Relaxed point defects in Al2SnO4 (Ama2)

Each is one defect in a periodic cell, named by the atoms that it adds and removes. Nearby atoms may have rearranged, and its site needn't be the most stable one. Unless it was free, the lattice is the bulk crystal's, which may come from another functional.

O in place of one Al atom (Al15O33Sn8, charge -1), loosely relaxed in r2SCAN:
56
Lattice="8.3105 0 -5.0355 -8.3105 0 -5.0355 0 9.4036 -5.0355" pbc="T T T"
Al 0.463 6.263 -12.642
Sn -2.095 8.894 -12.649
O 0.215 4.611 -12.059
O 2.047 6.456 -11.896
O -0.611 7.427 -11.855
O -3.591 7.512 -11.86
Sn 1.905 4.947 -10.324
Al -0.455 7.735 -10.113
Al -3.732 7.779 -10.107
Al 4.611 7.859 -10.089
O -7.798 9.3 -10.082
Sn -2.156 4.35 -10.038
O 0.001 9.342 -9.683
O 6.318 7.878 -9.481
O -2.093 7.662 -9.422
O 0.494 6.451 -9.348
O -4.752 6.607 -9.303
O 3.698 6.583 -9.343
O -3.597 2.844 -9.193
O -0.606 3.358 -9.224
O 2.298 1.998 -9.131
Sn -2.139 8.985 -7.768
Sn 1.997 0.665 -7.717
Al 0.46 6.295 -7.597
Al 3.673 6.312 -7.638
Al -4.639 6.36 -7.554
Al 4.552 3.105 -7.506
Al -3.673 3.156 -7.466
Al -0.4 3.221 -7.522
O 3.932 4.676 -7.127
O -4.155 4.765 -7.085
O 2.072 6.543 -6.88
O -0.624 7.498 -6.907
O -2.036 3.062 -6.752
O 6.191 3.115 -6.788
O 0.164 4.747 -6.848
O -3.649 7.641 -6.806
O 3.67 1.836 -6.656
O -4.683 1.911 -6.708
O 0.53 1.954 -6.691
O 8.03 0.962 -5.565
Sn 2.085 5.093 -5.278
Al -0.408 7.741 -5.193
Al 0.452 1.576 -4.964
Sn -2.002 4.212 -4.985
Al 3.718 1.618 -4.931
Al -4.563 1.653 -4.949
O -4.087 0.011 -4.65
O 4.145 0.011 -4.4
O 0.511 6.545 -4.306
O 2.074 1.698 -4.222
O -3.456 2.837 -4.202
O -0.517 2.798 -4.115
Sn 2.271 0.37 -2.541
Al -0.479 3.05 -2.357
O 0.401 1.571 -1.741

O in place of one Al atom (Al15O33Sn8, charge -3), loosely relaxed in r2SCAN:
56
Lattice="8.3105 0 -5.0355 -8.3105 0 -5.0355 0 9.4036 -5.0355" pbc="T T T"
O -0.17 9.1 -13.996
Sn -2.059 8.967 -12.762
Al 0.437 6.233 -12.563
O 0.237 4.593 -12.014
O 2.029 6.47 -11.859
O -0.649 7.355 -11.769
O -3.643 7.47 -11.789
Sn -2.146 4.312 -10.15
Sn 1.856 4.994 -10.198
Al -3.71 7.77 -10.077
Al -0.535 7.754 -10.061
Al 4.574 7.777 -10.083
O 2.283 2.595 -9.463
O -3.616 2.819 -9.301
O -0.585 3.351 -9.307
O -4.814 6.649 -9.279
O 3.505 6.652 -9.308
O 6.157 7.515 -9.33
O -2.119 7.58 -9.287
O 0.45 6.557 -9.218
Sn 1.529 0.244 -7.836
Sn -2.308 9.076 -7.757
Al -3.712 3.103 -7.569
Al 4.612 3.106 -7.597
Al -0.429 3.24 -7.604
Al 3.645 6.329 -7.606
Al -4.681 6.324 -7.55
Al 0.417 6.383 -7.467
O 3.979 4.674 -7.257
O -4.249 4.698 -7.174
O -2.068 3.085 -6.882
O 6.263 3.151 -6.915
O 0.078 4.765 -6.877
O -4.625 1.846 -6.755
O 3.757 1.831 -6.815
O 0.467 1.903 -6.846
O 2.059 6.49 -6.804
O -3.657 7.551 -6.798
O -0.526 7.621 -6.667
Sn 2.055 5.099 -5.209
Al 0.457 1.6 -5.062
Al 3.749 1.557 -5.108
Sn -2.025 4.223 -5.098
Al -4.556 1.61 -4.985
Al -0.513 7.701 -4.925
O -0.164 0.012 -4.777
O -6.312 1.08 -4.679
O 4.39 0.029 -4.615
O -3.887 0.03 -4.524
O 2.111 1.594 -4.438
O -3.385 2.763 -4.275
O -0.466 2.942 -4.31
O 0.485 6.392 -4.245
Sn 2.037 0.52 -2.468
Al -0.39 3.046 -2.495
O 0.473 1.653 -2.092

O in place of one Al atom (Al15O33Sn8, charge +2, atomic moments summing to 0.8 μB), loosely relaxed in r2SCAN:
56
Lattice="8.3105 0 -5.0355 -8.3105 0 -5.0355 0 9.4036 -5.0355" pbc="T T T"
O 0.507 9.199 -14.381
Sn -2.12 8.967 -12.464
Al 0.276 6.249 -12.395
O -0.629 4.761 -12.014
O 1.953 6.167 -11.786
O -3.52 7.479 -11.659
O -0.53 7.628 -11.653
Sn -2.121 3.988 -10.619
Sn 2.047 5.128 -9.925
Al -3.709 7.796 -9.925
Al 4.567 7.82 -9.93
Al -0.38 7.91 -9.904
O 1.929 1.613 -9.497
O -0.704 3.714 -9.358
O 6.263 7.893 -9.294
O -4.717 6.552 -9.177
O -2.041 7.717 -9.237
O 3.711 6.488 -9.124
O 0.615 6.654 -9.146
Al 4.62 2.988 -7.761
Al -3.689 3.067 -7.685
Al -0.49 3.269 -7.671
Sn 1.98 0.399 -7.603
Al -4.681 6.232 -7.438
Al 3.852 6.213 -7.39
Al 0.513 6.315 -7.417
Sn -2.144 8.868 -7.444
O 6.241 2.627 -7.08
O -4.131 4.631 -7.104
O -4.673 1.743 -6.967
O 0.472 1.92 -6.981
O -2.089 2.955 -6.963
O 3.576 1.872 -6.938
O 4.61 4.626 -6.895
O -0.063 4.769 -6.845
O 2.19 6.24 -6.755
O -3.677 7.462 -6.63
O -0.425 7.606 -6.643
Sn -2.125 4.392 -5.403
O -7.361 0.819 -5.232
Al -4.651 1.543 -5.195
Al 3.714 1.613 -5.206
Al 0.388 1.751 -5.218
Sn 1.997 5.129 -4.934
Al -0.409 7.746 -4.905
O -4.205 0.006 -4.561
O 2.078 1.884 -4.617
O 3.998 0.028 -4.535
O 0.114 0.149 -4.496
O 4.748 2.903 -4.456
O -0.611 3.008 -4.478
O -3.821 2.902 -4.443
O 0.433 6.444 -4.078
Sn 1.927 0.792 -2.865
Al -0.484 3.129 -2.734
O 0.865 2.282 -2.168

O in place of one Al atom (Al15O33Sn8, charge -2, atomic moments summing to 0.7 μB), loosely relaxed in r2SCAN:
56
Lattice="8.3105 0 -5.0355 -8.3105 0 -5.0355 0 9.4036 -5.0355" pbc="T T T"
O 0.017 9.028 -14.001
Sn -2.069 8.883 -12.802
Al 0.425 6.189 -12.643
O 0.429 4.558 -11.932
O 2.016 6.62 -11.916
O -0.677 7.279 -11.838
Sn 2.05 5.255 -10.36
Al -3.645 7.627 -10.195
Al 4.642 7.782 -10.171
Sn -2.163 4.218 -10.084
Al -0.52 7.678 -10.138
O -0.248 9.356 -9.822
O -3.794 9.294 -9.706
O 6.244 7.568 -9.457
O -4.759 6.519 -9.361
O 3.577 6.569 -9.445
O -0.75 3.026 -9.266
O 0.569 6.523 -9.347
O -2.073 7.434 -9.343
O -3.785 2.87 -9.236
O 2.296 4.231 -8.815
Sn 1.511 0.606 -7.976
Sn -2.141 8.992 -7.856
Al 3.628 6.163 -7.703
Al -0.55 3.231 -7.586
Al -4.676 6.34 -7.629
Al 0.457 6.295 -7.566
Al -3.85 3.149 -7.495
Al 4.539 3.098 -7.542
O -4.577 4.695 -6.979
O 6.253 3.137 -6.898
O 4.117 4.677 -6.93
O -0.084 4.773 -6.913
O 2.075 6.413 -6.869
O 4.679 7.386 -6.901
O -3.613 7.495 -6.872
O 3.594 1.846 -6.77
O 0.387 1.912 -6.779
O -2.2 3.153 -6.822
O -0.432 7.615 -6.769
O -4.679 1.835 -6.719
Sn 2.143 4.968 -5.336
Al -4.452 1.466 -5
Al 3.668 1.537 -5.049
Al 0.393 1.554 -4.986
Sn -2.039 4.202 -4.992
Al -0.393 7.677 -5.005
O 4.356 0.002 -4.656
O -6.112 1.405 -4.536
O 2.038 1.499 -4.373
O 0.493 6.303 -4.306
O -3.485 2.722 -4.214
O -0.493 2.913 -4.229
Sn 2.015 0.454 -2.374
Al -0.366 3.017 -2.394
O 0.414 1.56 -2.034

O in place of one Al atom (Al15O33Sn8, charge -4, atomic moments summing to 0.7 μB), loosely relaxed in r2SCAN:
56
Lattice="8.3105 0 -5.0355 -8.3105 0 -5.0355 0 9.4036 -5.0355" pbc="T T T"
O -0.198 9.365 -14.088
Sn -2.042 8.983 -12.693
Al 0.428 6.351 -12.496
O -0.165 4.749 -12.118
O 2.03 6.478 -11.954
O -3.612 7.431 -11.728
O -0.62 7.536 -11.738
Sn 1.355 3.947 -10.403
Sn -2.31 4.266 -10.344
Al -3.665 7.787 -10.022
Al -0.485 7.8 -9.988
Al 4.598 7.765 -10.003
O 4.238 9.37 -9.48
O -0.461 3.365 -9.368
O -3.596 2.763 -9.324
O 6.243 7.668 -9.334
O 3.742 6.498 -9.243
O 0.481 6.624 -9.19
O -4.746 6.666 -9.218
O -2.082 7.561 -9.236
O 2.52 2.381 -8.899
Sn 1.58 0.646 -8.288
Al 4.339 2.96 -7.731
Sn -2.286 9.104 -7.723
Al -3.699 3.096 -7.598
Al -0.438 3.3 -7.617
Al 3.691 6.24 -7.56
Al -4.668 6.334 -7.455
Al 0.478 6.42 -7.489
O -4.069 4.729 -7.21
O 3.983 4.566 -7.121
O 6.113 3.009 -7.009
O 0.458 1.937 -6.911
O -2.05 3.044 -6.943
O 0.038 4.815 -6.925
O 3.826 1.594 -6.77
O -4.672 1.895 -6.76
O 2.109 6.482 -6.769
O -3.645 7.599 -6.735
O -0.409 7.686 -6.644
O -6.037 0.241 -5.214
Sn -2.153 4.257 -5.175
Al 3.699 1.487 -5.053
Al 0.458 1.632 -5.141
Al -4.617 1.477 -5.012
Sn 2.048 5.272 -5.04
Al -0.439 7.859 -4.929
O -0.196 0.089 -4.739
O 2.068 1.762 -4.5
O -3.67 0.07 -4.421
O -3.437 2.772 -4.403
O -0.521 2.9 -4.345
O 0.507 6.573 -4.191
Al -0.555 3.126 -2.603
Sn 1.887 0.592 -2.289
O 0.711 2.272 -1.752

O in place of one Sn atom (Al16O33Sn7, charge -2), loosely relaxed in r2SCAN:
56
Lattice="8.3105 0 -5.0355 -8.3105 0 -5.0355 0 9.4036 -5.0355" pbc="T T T"
Sn -2.021 9.041 -12.844
Al 0.478 6.371 -12.602
O 0.203 4.713 -12.148
O 2.079 6.579 -11.862
O -3.624 7.527 -11.827
O -0.559 7.542 -11.814
Sn 2.075 5.152 -10.252
Al -3.616 7.766 -10.103
Al -0.457 7.757 -10.07
Al 4.611 7.758 -10.069
Sn -2.123 4.141 -10.007
Al 0.412 1.508 -9.917
O -0.462 0.026 -9.581
O -0.102 9.357 -9.521
O 4.272 9.361 -9.511
O 2.078 2.209 -9.377
O 0.562 6.524 -9.313
O 3.585 6.531 -9.315
O -4.726 6.631 -9.309
O -2.043 7.493 -9.326
O 6.195 7.485 -9.322
O -3.642 2.787 -9.186
O -0.598 2.811 -9.205
Sn -2.145 9.044 -7.806
Al 0.441 6.303 -7.565
Al 3.706 6.304 -7.568
Al -4.63 6.372 -7.567
Al -3.786 3.113 -7.455
Al -0.456 3.086 -7.454
Al 4.612 3.088 -7.454
O -4.346 4.718 -7.108
O 4.101 4.7 -7.05
O 0.044 4.7 -7.047
O 2.075 6.448 -6.866
O -2.137 3.101 -6.801
O 6.294 3.112 -6.806
O -0.54 7.526 -6.79
O -3.6 7.552 -6.78
O -4.685 1.834 -6.652
O 0.382 1.824 -6.681
O 3.786 1.819 -6.679
Sn 2.075 5.191 -5.174
Al -0.545 7.766 -5.066
Al 0.457 1.518 -5.007
Al 3.706 1.519 -5.004
Sn -2.035 4.14 -4.972
Al -4.574 1.508 -4.88
O -6.239 0.67 -4.707
O -3.707 0.024 -4.542
O 2.082 1.645 -4.259
O 0.572 6.636 -4.273
O -3.559 2.809 -4.168
O -0.511 2.786 -4.156
Sn 2.075 0.489 -2.441
Al -0.368 3.113 -2.425
O 0.527 1.834 -1.617

O in place of one Sn atom (Al16O33Sn7, charge -4), loosely relaxed in r2SCAN:
56
Lattice="8.3105 0 -5.0355 -8.3105 0 -5.0355 0 9.4036 -5.0355" pbc="T T T"
O -0.168 9.397 -14.476
Sn -1.761 9.272 -12.944
Al 0.514 6.351 -12.598
O 0.163 4.699 -12.154
O 2.092 6.602 -11.926
O -3.658 7.522 -11.79
O -0.515 7.523 -11.797
Sn 2.008 4.86 -10.182
Al -3.564 7.749 -10.099
Al -0.434 7.664 -10.052
Sn -2.136 3.999 -10.014
Al 4.647 7.804 -10.032
Al 0.54 1.674 -9.787
O -0.147 9.294 -9.517
O 6.278 7.622 -9.371
O -3.8 2.878 -9.253
O 0.535 6.389 -9.262
O 3.639 6.588 -9.274
O -4.702 6.655 -9.293
O -2.018 7.428 -9.284
O -1.119 2.356 -9.21
O 1.073 3.245 -8.91
Sn -2.099 9.024 -7.803
Al -0.286 3.06 -7.672
Al 3.697 6.334 -7.561
Al -3.711 3.147 -7.511
Al 4.517 3.112 -7.521
Al 0.406 6.237 -7.505
Al -4.617 6.4 -7.527
O -4.168 4.772 -7.195
O 4.037 4.714 -7.012
O -2.069 3.067 -6.878
O 6.207 3.096 -6.897
O -0.145 4.697 -6.871
O 2.046 6.383 -6.855
O -3.575 7.589 -6.759
O -0.487 7.554 -6.771
O 0.289 1.738 -6.692
O -4.569 1.845 -6.731
O 3.686 1.868 -6.697
Sn -1.828 4.262 -5.215
Sn 2.218 5.17 -5.126
Al -4.485 1.459 -4.962
Al 0.418 1.464 -5.013
Al 3.615 1.541 -5.021
Al -0.428 7.791 -5.044
O -6.14 0.985 -4.907
O -3.599 0.013 -4.542
O 4.313 0.03 -4.539
O 2.015 1.618 -4.267
O 0.577 6.56 -4.281
O -3.733 2.85 -4.215
O -0.529 2.772 -4.196
Al -0.443 3.119 -2.468
Sn 2.052 0.562 -2.196
O 0.459 1.923 -1.559

O in place of one Sn atom (Al16O33Sn7, charge -1, atomic moments summing to 0.8 μB), loosely relaxed in r2SCAN:
56
Lattice="8.3105 0 -5.0355 -8.3105 0 -5.0355 0 9.4036 -5.0355" pbc="T T T"
Sn -1.935 8.868 -13.013
Al 0.515 6.486 -12.674
O 0.1 4.87 -12.188
O 2.103 6.608 -11.895
O -3.594 7.613 -11.917
O -0.484 7.734 -11.85
Sn 2.069 5.159 -10.297
Al -3.672 7.83 -10.157
Al 4.776 7.671 -10.115
Al -0.386 7.841 -10.055
Sn -2.174 4.206 -9.913
Al 0.435 1.631 -9.761
O 6.425 7.497 -9.471
O -2.036 7.7 -9.462
O -3.973 9.402 -9.509
O -0.445 0.136 -9.379
O 0.512 6.491 -9.364
O 3.693 6.509 -9.355
O -4.638 6.561 -9.373
O 4.485 9.295 -9.438
O 2.031 1.871 -9.258
O 0.168 9.341 -9.316
O -3.596 2.731 -9.074
O -0.635 2.899 -9.116
Sn -2.189 8.995 -7.757
Al -4.624 6.347 -7.618
Al 0.386 6.278 -7.606
Al 3.718 6.313 -7.607
Al -3.811 3.084 -7.368
Al -0.509 3.094 -7.36
Al 4.562 3.102 -7.379
O -4.37 4.697 -7.096
O -0.042 4.717 -6.971
O 4.098 4.737 -6.986
O 2.059 6.395 -6.987
O -0.606 7.541 -6.899
O -3.567 7.52 -6.83
O -2.186 3.031 -6.674
O 6.245 3.158 -6.718
O -4.785 1.78 -6.601
O 0.301 1.791 -6.6
O 3.776 1.83 -6.552
O 1.514 8.913 -5.971
Al -0.069 8.032 -5.282
Sn 2.097 5.206 -5.233
Al 0.482 1.534 -4.938
Al 3.837 1.454 -4.904
Sn -2.066 4.16 -4.896
Al -4.7 1.539 -4.738
O 0.723 6.746 -4.327
O 2.166 1.558 -4.134
O -3.611 2.819 -4.099
O -0.477 2.775 -4.07
Al -0.455 3.261 -2.376
Sn 1.856 0.787 -2.302
O 0.466 2.024 -1.509

O in place of one Sn atom (Al16O33Sn7, charge -3, atomic moments summing to 0.8 μB), loosely relaxed in r2SCAN:
56
Lattice="8.3105 0 -5.0355 -8.3105 0 -5.0355 0 9.4036 -5.0355" pbc="T T T"
Sn -1.88 9.131 -12.845
Al 0.475 6.36 -12.582
O 0.152 4.715 -12.122
O 2.077 6.561 -11.864
O -3.668 7.569 -11.798
O -0.541 7.567 -11.804
Sn 2.078 5.119 -10.213
Al -3.71 7.818 -10.083
Sn -2.067 4.098 -10.004
Al -0.487 7.78 -10.048
Al 4.642 7.779 -10.047
Al 0.686 1.439 -9.88
O -0.092 9.373 -9.504
O 4.246 9.372 -9.503
O -0.315 0.026 -9.385
O -0.569 2.758 -9.257
O 3.622 6.549 -9.302
O -4.731 6.601 -9.289
O 0.533 6.55 -9.302
O -2.098 7.585 -9.342
O 6.253 7.586 -9.34
O 2.077 2.23 -9.159
O -3.632 2.786 -9.181
Sn -2.278 9.13 -7.812
Al 0.441 6.329 -7.557
Al 3.713 6.327 -7.557
Al -3.751 3.113 -7.451
Al -0.397 3.08 -7.514
Al 4.55 3.078 -7.514
Al -4.631 6.363 -7.547
O -4.308 4.716 -7.089
O 0.088 4.7 -7.093
O 4.063 4.696 -7.093
O 2.077 6.478 -6.869
O -2.093 3.103 -6.832
O 6.247 3.103 -6.833
O -3.616 7.568 -6.767
O -0.488 7.572 -6.762
O -4.682 1.846 -6.674
O 0.358 1.814 -6.661
O 3.797 1.811 -6.66
O -6.235 0.156 -5.458
Sn 2.078 5.206 -5.186
Al 0.445 1.533 -4.994
Al 3.709 1.532 -4.993
Sn -2.09 4.099 -4.968
Al -0.445 7.817 -5.046
Al -4.844 1.438 -4.846
O -3.842 0.026 -4.351
O 2.077 1.69 -4.257
O 0.575 6.601 -4.253
O -3.588 2.757 -4.222
O -0.525 2.787 -4.146
Sn 2.077 0.585 -2.388
Al -0.406 3.112 -2.416
O 0.525 1.845 -1.638

Al in place of one O atom (Al17O31Sn8, charge +1), loosely relaxed in r2SCAN:
56
Lattice="8.3105 0 -5.0355 -8.3105 0 -5.0355 0 9.4036 -5.0355" pbc="T T T"
Al 0.428 6.159 -12.565
Sn -1.845 8.929 -12.621
O -0.304 4.611 -12.071
O 2.074 6.236 -11.884
O -3.542 7.676 -11.776
O -0.553 7.346 -11.712
Sn -1.89 4.658 -10.488
Al 4.735 7.864 -10.143
Al 0.287 1.461 -10.034
Sn 2.223 5.219 -10.017
Al -0.432 7.71 -9.998
Al -3.703 7.84 -10.021
O -0.076 9.335 -9.571
O 1.979 1.599 -9.426
O 6.328 7.731 -9.354
O -0.491 2.953 -9.319
O -4.715 6.568 -9.306
O 3.655 6.774 -9.26
O -2.075 7.568 -9.328
O 0.58 6.494 -9.217
Sn 1.865 0.265 -7.749
Sn -2.013 8.889 -7.654
Al -3.666 2.995 -7.591
Al -0.419 3.119 -7.558
Al 4.579 3.168 -7.556
Al -4.571 6.226 -7.574
Al 0.512 6.285 -7.453
Al 3.862 6.397 -7.534
O -4.109 4.612 -7.196
O 4.638 4.868 -7.143
O 0.005 4.7 -6.95
O -2.053 2.914 -6.867
O 2.208 6.292 -6.862
O 0.477 1.793 -6.778
O 3.368 2.192 -6.814
O -3.533 7.425 -6.799
O -4.697 1.82 -6.745
O 6.151 2.702 -6.666
O -0.389 7.615 -6.697
Al 3.443 1.689 -5.174
Sn -2.09 4.24 -5.205
O 4.475 0.23 -5.08
Al 6 1.403 -5.122
Sn 2.102 5.142 -5.079
Al 0.342 1.53 -5.04
Al -4.638 1.598 -4.973
Al -0.278 7.942 -4.927
O -4.125 0.02 -4.461
O 1.971 1.638 -4.283
O 4.761 2.58 -4.3
O -0.636 2.765 -4.229
O -3.645 2.874 -4.246
O 0.563 6.476 -4.229
Sn 2.065 0.47 -2.493
Al -0.537 2.928 -2.494
O 0.546 1.785 -1.732

Al in place of one O atom (Al17O31Sn8, charge +3), loosely relaxed in r2SCAN:
56
Lattice="8.3105 0 -5.0355 -8.3105 0 -5.0355 0 9.4036 -5.0355" pbc="T T T"
O 0.301 9.28 -14.759
Sn -2.148 8.871 -12.634
Al 0.404 6.297 -12.503
O 0.019 4.687 -11.999
O 2.078 6.407 -11.923
O -3.556 7.33 -11.818
O -0.565 7.584 -11.823
Sn 2.079 5.081 -10.271
Al 0.581 1.567 -10.158
Sn -1.972 4.205 -10.125
Al -3.702 7.738 -10.104
Al -0.415 7.857 -10.082
Al 4.57 7.857 -10.08
O -4.46 9.279 -9.725
O -0.534 2.69 -9.356
O 0.566 6.581 -9.351
O 3.589 6.58 -9.351
O -2.083 7.786 -9.402
O 6.239 7.783 -9.403
O -3.584 2.914 -9.312
O -4.672 6.523 -9.232
Sn 2.078 0.06 -8.261
Al -0.458 3.064 -7.651
Al 4.612 3.062 -7.651
Al -3.715 3.122 -7.565
Al 0.559 6.306 -7.632
Al 3.598 6.306 -7.632
Sn -2.01 8.875 -7.595
Al -4.559 6.297 -7.467
O 0.608 4.504 -7.433
O 3.547 4.503 -7.436
O -4.176 4.687 -6.961
O -2.025 3.123 -6.911
O 6.18 3.122 -6.911
Al 2.078 3.434 -6.906
O -4.669 1.831 -6.845
O -0.599 7.331 -6.785
O -3.589 7.583 -6.785
O 0.739 2.161 -6.701
O 3.415 2.162 -6.699
O 2.079 6.588 -6.734
Al -4.737 1.567 -5.121
Sn -2.182 4.205 -5.091
Al -0.454 7.738 -5.071
Al 0.461 1.663 -5.001
Al 3.695 1.664 -4.999
Sn 2.077 5.398 -4.964
O 0.052 0.049 -4.575
O 4.102 0.05 -4.575
O 2.077 1.845 -4.295
O -3.62 2.689 -4.32
O -0.57 2.914 -4.279
O 0.517 6.525 -4.198
Sn 2.078 0.43 -2.72
Al -0.441 3.121 -2.531
O 0.512 1.829 -1.811

Al in place of one O atom (Al17O31Sn8, charge +5), loosely relaxed in r2SCAN:
56
Lattice="8.3105 0 -5.0355 -8.3105 0 -5.0355 0 9.4036 -5.0355" pbc="T T T"
Sn -2.563 9.107 -13.027
Al 0.466 6.249 -12.64
O -0.145 4.772 -11.992
O 2.091 6.395 -11.947
O -0.36 7.645 -11.887
O -3.68 7.704 -11.898
Al 0.013 9.399 -11.926
Sn -2.121 4.345 -10.277
Sn 2.101 5.226 -10.254
Al 0.981 2.681 -10.211
Al 4.419 7.778 -10.172
Al -0.476 7.667 -10.075
Al -3.707 7.797 -10.101
O 0.011 9.399 -10.125
O 2.249 1.765 -9.459
O 6.061 7.641 -9.469
O -3.618 2.865 -9.366
O -4.69 6.548 -9.368
O 3.509 6.516 -9.355
O -2.081 7.746 -9.403
O -0.463 3.019 -9.336
O 0.576 6.497 -9.324
Sn 2.579 0.293 -7.987
Al 4.615 3.094 -7.576
Al -3.717 3.151 -7.641
Al -0.463 3.151 -7.601
Al 0.498 6.221 -7.578
Al -4.593 6.264 -7.642
Al 3.69 6.318 -7.578
Sn -1.995 8.856 -7.547
O 4.145 4.703 -7.117
O 0.158 4.626 -6.956
O -4.149 4.71 -6.982
O -4.532 1.734 -6.878
O 3.685 1.702 -6.859
O -2.09 3.014 -6.913
O 6.218 2.964 -6.861
O 2.089 6.453 -6.859
O -3.791 7.692 -6.882
O 0.36 1.755 -6.848
O -0.75 7.236 -6.825
Sn -2.1 4.176 -5.217
Sn 2.127 5.059 -5.248
Al -0.983 6.715 -5.177
Al -4.423 1.635 -5.134
Al 3.711 1.612 -5.061
Al 0.478 1.733 -5.037
O -4.226 0.003 -4.434
O 4.229 0.004 -4.43
O 2.083 1.666 -4.364
O -3.512 2.896 -4.317
O -0.578 2.901 -4.287
O 0.462 6.387 -4.303
Sn 2.002 0.549 -2.51
Al -0.498 3.179 -2.541
O 0.739 2.154 -1.784

Al in place of one O atom (Al17O31Sn8, charge -1), loosely relaxed in r2SCAN:
56
Lattice="8.3105 0 -5.0355 -8.3105 0 -5.0355 0 9.4036 -5.0355" pbc="T T T"
Al 0.431 6.311 -12.534
O -0.027 4.69 -12.114
O 2.091 6.374 -11.849
O -0.468 7.569 -11.702
O -3.619 7.652 -11.729
Sn -2.065 4.278 -10.291
Al 0.215 1.513 -10.173
Sn 2.112 5.174 -10.097
Al 4.694 7.767 -10.109
Al -3.691 7.826 -9.991
Al -0.44 7.772 -9.964
O 6.383 7.906 -9.602
O 1.904 1.655 -9.511
O -4.411 9.344 -9.483
O -3.623 2.821 -9.356
O -0.461 3.005 -9.368
O 0.165 9.326 -9.39
O -4.704 6.537 -9.271
O 0.565 6.493 -9.236
O 3.644 6.68 -9.248
O -2.069 7.604 -9.247
Sn 1.906 0.025 -8.067
Al -3.741 3.056 -7.609
Al -0.416 3.1 -7.604
Al 4.593 3.141 -7.634
Al -4.59 6.259 -7.539
Al 0.489 6.275 -7.485
Al 3.787 6.399 -7.499
Sn -1.985 8.976 -7.545
O 4.305 4.787 -7.156
O -4.174 4.646 -7.091
O 0.007 4.679 -6.996
Sn -1.968 0.094 -6.86
O 3.559 1.994 -6.879
O -2.084 2.977 -6.947
O 6.239 2.982 -6.948
O 0.357 1.706 -6.836
O -4.66 1.784 -6.8
O 2.132 6.371 -6.818
O -3.568 7.47 -6.789
O -0.368 7.628 -6.753
Al 3.652 1.668 -5.205
Sn -2.087 4.197 -5.204
Al 0.438 1.512 -5.091
Sn 2.104 5.146 -5.085
Al -4.714 1.575 -5.038
Al -0.163 7.961 -4.982
O 4.436 0.115 -4.802
Al 6.25 0.38 -4.443
O 2.087 1.664 -4.404
O -3.659 2.829 -4.343
O -0.525 2.815 -4.338
O 0.566 6.499 -4.226
Sn 1.965 0.398 -2.665
Al -0.443 3.095 -2.597
O 0.529 1.819 -1.855

Al in place of one O atom (Al17O31Sn8, charge -3), loosely relaxed in r2SCAN:
56
Lattice="8.3105 0 -5.0355 -8.3105 0 -5.0355 0 9.4036 -5.0355" pbc="T T T"
Sn 1.78 9.21 -13.166
Sn -2.214 9.028 -12.781
Al 0.45 6.322 -12.628
O -0.135 4.768 -12.134
O 2.079 6.367 -11.915
O -0.46 7.677 -11.882
O -3.666 7.549 -11.842
Sn 2.174 5.216 -10.152
Al -0.371 7.916 -10.159
Sn -2.246 4.396 -10.134
Al -3.562 7.652 -10.077
Al 4.596 7.8 -10.122
Al 0.465 1.698 -9.891
O -3.742 9.323 -9.591
O -0.092 0.071 -9.432
O 0.811 6.878 -9.433
O -1.922 7.565 -9.403
O 6.213 7.703 -9.408
O -0.609 2.95 -9.344
O -4.516 6.475 -9.305
O 3.624 6.589 -9.273
O -3.573 2.884 -9.133
O -0.733 5.232 -7.912
Sn -2.072 9.102 -7.879
Al 0.361 6.533 -7.755
Al -0.419 3.556 -7.682
Al -4.593 6.257 -7.607
Al 4.605 3.105 -7.463
Al 3.633 6.26 -7.511
Al -3.567 3.148 -7.381
O 4.312 4.75 -7.078
O -4.215 4.684 -6.95
O 1.927 6.161 -7.04
Al 1.682 2.214 -6.945
O -1.901 3.045 -6.795
O -3.65 7.528 -6.797
O -0.433 7.798 -6.806
O -4.423 1.752 -6.726
O 6.171 2.892 -6.686
O 3.508 2.014 -6.537
Sn 1.452 4.516 -5.523
Sn -1.515 4.424 -5.1
Al -0.478 7.876 -5.059
Al -4.394 1.457 -4.993
O -6.121 1.209 -4.825
Al 0.544 1.615 -4.793
Al 3.703 1.64 -4.798
O 4.277 0.022 -4.52
O -0.208 0.088 -4.418
O 0.511 6.758 -4.222
O -3.758 2.733 -4.086
O -0.585 2.736 -4.012
O 2.142 1.632 -3.93
Al -0.529 3.103 -2.318
Sn 2.107 0.489 -2.18
O 0.51 1.89 -1.589

Al in place of one O atom (Al17O31Sn8, charge +2, atomic moments summing to 0.4 μB), loosely relaxed in r2SCAN:
56
Lattice="8.3105 0 -5.0355 -8.3105 0 -5.0355 0 9.4036 -5.0355" pbc="T T T"
Al 0.427 6.227 -12.598
Sn -1.959 8.867 -12.553
O -0.364 4.692 -12.126
O 2.068 6.258 -11.919
O -0.546 7.429 -11.736
O -3.568 7.605 -11.743
Sn -2.06 4.912 -10.675
Al 0.433 1.194 -10.066
Sn 2.243 5.236 -10.073
Al 4.766 7.925 -10.139
Al -0.402 7.739 -9.996
Al -3.72 7.855 -9.989
O -0.038 9.336 -9.475
O 2.014 1.655 -9.363
O -2.066 7.589 -9.372
O -0.751 2.334 -9.259
O -3.555 2.691 -9.304
O -4.693 6.546 -9.298
O 0.593 6.477 -9.291
O 3.665 6.817 -9.277
O 6.348 7.741 -9.329
Sn -1.95 8.922 -7.66
Sn 2.078 0.417 -7.628
Al -0.496 2.935 -7.582
Al 4.599 3.133 -7.561
Al 3.795 6.394 -7.564
Al -3.696 3.049 -7.549
Al 0.464 6.177 -7.546
Al -4.555 6.266 -7.549
O -0.038 4.562 -7.197
O 4.635 4.864 -7.157
O -4.082 4.668 -7.098
O 2.155 6.23 -6.897
O -4.734 1.845 -6.757
O 3.396 2.141 -6.788
O -2.097 2.849 -6.821
O -3.56 7.516 -6.801
O -0.454 7.486 -6.771
O 0.491 1.733 -6.732
O 6.161 2.728 -6.632
Sn -2.051 4.231 -5.223
Al 6.08 1.627 -5.061
Al 3.5 1.721 -5.101
O 4.618 0.324 -4.99
Al 0.351 1.53 -4.988
Al -4.626 1.624 -4.998
Sn 2.083 5.186 -5.049
Al -0.31 7.94 -5.042
O -4.154 0.039 -4.466
O 2 1.632 -4.273
O 0.576 6.557 -4.256
O -0.616 2.771 -4.186
O -3.635 2.884 -4.243
Sn 2.06 0.445 -2.506
Al -0.51 2.965 -2.451
O 0.569 1.807 -1.695
